Relaxed structures: R3m ZrCl2(0001) on P42/mnm MnO2(100)

5 cells of ZrCl2(0001) on 4 of MnO2(100), with [10-10] along [001]; the film is strained by +3.4% and −2.5% in the plane and +0.1% along its normal. The learned potential PET-MAD placed the film on the substrate, for up to three pairs of terminations. DFT then relaxed up to 6 Å on each side of the interface, with the rest of the substrate held and the rest of the film rigid, and the same atoms of each slab alone.

The interface (40 Cl, 40 Mn, 80 O and 20 Zr atoms), relaxed in r2SCAN+rVV10:
180
Lattice="-5.7249 0 0 -2.8625 -8.7615 0 0 0 60.48" pbc="T T F"
O -5.727 -5.971 6.616
O -2.865 -5.971 6.616
O -5.727 -1.59 6.616
O -2.865 -1.59 6.616
Mn -7.158 -6.497 7.59
Mn -4.296 -6.497 7.59
Mn -4.296 -2.116 7.59
Mn -1.433 -2.116 7.59
O -5.723 -7.575 8.361
O -2.861 -7.575 8.361
O -5.723 -3.195 8.361
O -2.861 -3.195 8.361
O -7.157 -5.307 8.985
O -4.294 -5.307 8.985
O -4.294 -0.926 8.985
O -1.432 -0.926 8.985
Mn -5.725 -4.385 9.798
Mn -2.862 -4.385 9.798
Mn -5.725 -0.004 9.798
Mn -2.862 -0.004 9.798
O -7.156 -7.91 10.644
O -4.293 -7.91 10.644
O -4.293 -3.529 10.644
O -1.431 -3.529 10.644
O -5.725 -5.72 11.156
O -2.863 -5.72 11.156
O -5.725 -1.34 11.156
O -2.863 -1.34 11.156
Mn -7.156 -6.571 12.01
Mn -4.294 -6.571 12.01
Mn -4.294 -2.19 12.01
Mn -1.431 -2.19 12.01
O -5.725 -7.428 12.867
O -2.862 -7.428 12.867
O -5.725 -3.047 12.867
O -2.862 -3.047 12.867
O -7.156 -5.238 13.344
O -4.294 -5.238 13.344
O -4.294 -0.857 13.344
O -1.431 -0.857 13.344
Mn -5.725 -4.381 14.201
Mn -2.862 -4.381 14.201
Mn -2.862 0 14.201
Mn 0 0 14.201
O -7.156 -7.905 15.058
O -4.294 -7.905 15.058
O -4.294 -3.524 15.058
O -1.431 -3.524 15.058
O -5.725 -5.714 15.534
O -2.862 -5.714 15.534
O -5.725 -1.333 15.534
O -2.863 -1.333 15.534
Mn -7.156 -6.571 16.391
Mn -4.294 -6.571 16.391
Mn -4.294 -2.19 16.391
Mn -1.431 -2.19 16.391
O -5.725 -7.428 17.248
O -2.862 -7.428 17.248
O -5.725 -3.047 17.248
O -2.862 -3.047 17.248
O -7.156 -5.238 17.725
O -4.294 -5.238 17.725
O -4.294 -0.857 17.725
O -1.431 -0.857 17.725
Mn -5.725 -4.381 18.582
Mn -2.862 -4.381 18.582
Mn -2.862 0 18.582
Mn 0 0 18.582
O -7.156 -7.905 19.438
O -4.294 -7.905 19.438
O -4.294 -3.524 19.438
O -1.431 -3.524 19.438
O -5.725 -5.714 19.915
O -2.862 -5.714 19.915
O -5.725 -1.333 19.915
O -2.863 -1.333 19.915
Mn -7.156 -6.571 20.772
Mn -4.294 -6.571 20.772
Mn -4.294 -2.19 20.772
Mn -1.431 -2.19 20.772
O -5.725 -7.428 21.629
O -2.862 -7.428 21.629
O -5.725 -3.047 21.629
O -2.862 -3.047 21.629
O -7.156 -5.238 22.105
O -4.294 -5.238 22.105
O -4.294 -0.857 22.105
O -1.431 -0.857 22.105
Mn -5.725 -4.381 22.962
Mn -2.862 -4.381 22.962
Mn -2.862 0 22.962
Mn 0 0 22.962
O -7.156 -7.906 23.812
O -4.294 -7.906 23.812
O -4.294 -3.525 23.812
O -1.431 -3.525 23.812
O -5.725 -5.709 24.337
O -2.863 -5.709 24.337
O -5.725 -1.328 24.337
O -2.863 -1.328 24.338
Mn -7.157 -6.57 25.168
Mn -4.294 -6.57 25.169
Mn -4.294 -2.189 25.169
Mn -1.432 -2.189 25.169
O -5.725 -7.482 26.006
O -2.863 -7.48 26.007
O -5.725 -3.099 26.006
O -2.863 -3.1 26.007
O -7.157 -5.366 26.576
O -4.295 -5.365 26.576
O -4.294 -0.985 26.576
O -1.432 -0.985 26.577
Mn -5.725 -8.719 27.321
Mn -2.863 -8.722 27.319
Mn -5.726 -4.339 27.319
Mn -2.863 -4.339 27.32
O -7.155 -8.152 28.308
O -4.296 -8.15 28.306
O -4.293 -3.769 28.306
O -1.433 -3.768 28.305
Cl -5.746 -7.056 31.039
Cl -2.882 -5.31 31.035
Cl -2.884 -1.802 31.03
Cl -5.745 -3.55 31.057
Cl -0.02 -0.053 31.055
Zr -7.677 -7.058 32.733
Zr -4.816 -5.306 32.733
Zr -1.954 -3.553 32.732
Zr -4.815 -1.802 32.737
Zr -1.955 -0.048 32.733
Cl -5.746 -7.059 34.448
Cl -2.884 -5.307 34.446
Cl -5.747 -3.556 34.45
Cl -2.882 -1.803 34.448
Cl -0.022 -0.049 34.449
Cl -3.772 -7.058 37.486
Cl -6.635 -5.306 37.486
Cl -3.772 -3.554 37.486
Cl -0.91 -1.801 37.486
Cl -3.772 -0.049 37.486
Zr -5.706 -7.059 39.197
Zr -2.843 -5.307 39.197
Zr -5.706 -3.555 39.197
Zr -2.843 -1.803 39.197
Zr -5.706 -0.05 39.197
Cl -3.774 -7.06 40.907
Cl -6.636 -5.308 40.907
Cl -3.774 -3.556 40.907
Cl -0.912 -1.803 40.907
Cl -3.774 -0.051 40.907
Cl -7.589 -7.058 43.964
Cl -4.726 -5.306 43.964
Cl -1.864 -3.554 43.964
Cl -4.726 -1.801 43.964
Cl -1.864 -0.049 43.964
Zr -3.798 -7.059 45.675
Zr -6.66 -5.307 45.675
Zr -3.798 -3.555 45.675
Zr -0.935 -1.803 45.675
Zr -3.798 -0.05 45.675
Cl -7.591 -7.06 47.385
Cl -4.728 -5.308 47.385
Cl -1.866 -3.556 47.385
Cl -4.728 -1.803 47.385
Cl -1.866 -0.051 47.385
Cl -5.638 -7.062 50.409
Cl -2.776 -5.31 50.409
Cl -5.638 -3.558 50.409
Cl -2.776 -1.805 50.409
Cl -5.638 -0.053 50.409
Zr -7.572 -7.062 52.118
Zr -4.71 -5.31 52.118
Zr -1.847 -3.558 52.118
Zr -4.71 -1.806 52.118
Zr -1.847 -0.053 52.118
Cl -5.638 -7.065 53.831
Cl -2.775 -5.313 53.831
Cl -5.638 -3.561 53.831
Cl -2.775 -1.808 53.831
Cl -5.638 -0.056 53.831

The strained slab of R3m ZrCl2(0001) alone (40 Cl and 20 Zr atoms), relaxed in r2SCAN+rVV10:
60
Lattice="-5.7249 0 0 -2.8625 -8.7615 0 0 0 35.84" pbc="T T F"
Cl -5.761 -7.06 6.523
Cl -2.898 -5.308 6.523
Cl -5.761 -3.555 6.524
Cl -2.898 -1.802 6.524
Cl -0.036 -0.051 6.524
Zr -7.696 -7.057 8.238
Zr -4.834 -5.306 8.238
Zr -1.971 -3.553 8.238
Zr -4.833 -1.799 8.238
Zr -1.971 -0.046 8.239
Cl -5.764 -7.057 9.952
Cl -2.902 -5.306 9.951
Cl -5.764 -3.553 9.951
Cl -2.901 -1.801 9.951
Cl -0.039 -0.048 9.952
Cl -3.806 -7.058 12.973
Cl -6.669 -5.305 12.973
Cl -3.806 -3.553 12.973
Cl -0.944 -1.801 12.973
Cl -3.806 -0.049 12.973
Zr -5.74 -7.059 14.684
Zr -2.878 -5.307 14.684
Zr -5.74 -3.554 14.684
Zr -2.878 -1.802 14.684
Zr -5.74 -0.05 14.684
Cl -3.808 -7.06 16.394
Cl -6.671 -5.308 16.394
Cl -3.808 -3.555 16.394
Cl -0.946 -1.803 16.394
Cl -3.808 -0.051 16.394
Cl -7.623 -7.058 19.451
Cl -4.761 -5.305 19.451
Cl -1.898 -3.553 19.451
Cl -4.761 -1.801 19.451
Cl -1.898 -0.049 19.451
Zr -3.832 -7.059 21.161
Zr -6.694 -5.307 21.161
Zr -3.832 -3.554 21.161
Zr -0.969 -1.802 21.161
Zr -3.832 -0.05 21.161
Cl -7.625 -7.06 22.872
Cl -4.763 -5.308 22.872
Cl -1.9 -3.555 22.872
Cl -4.763 -1.803 22.872
Cl -1.9 -0.051 22.872
Cl -5.673 -7.062 25.895
Cl -2.81 -5.31 25.895
Cl -5.673 -3.557 25.895
Cl -2.81 -1.805 25.895
Cl -5.673 -0.053 25.895
Zr -7.607 -7.062 27.605
Zr -4.744 -5.31 27.605
Zr -1.882 -3.557 27.605
Zr -4.744 -1.805 27.605
Zr -1.882 -0.053 27.605
Cl -5.672 -7.065 29.317
Cl -2.809 -5.312 29.317
Cl -5.672 -3.56 29.317
Cl -2.809 -1.808 29.317
Cl -5.672 -0.056 29.317
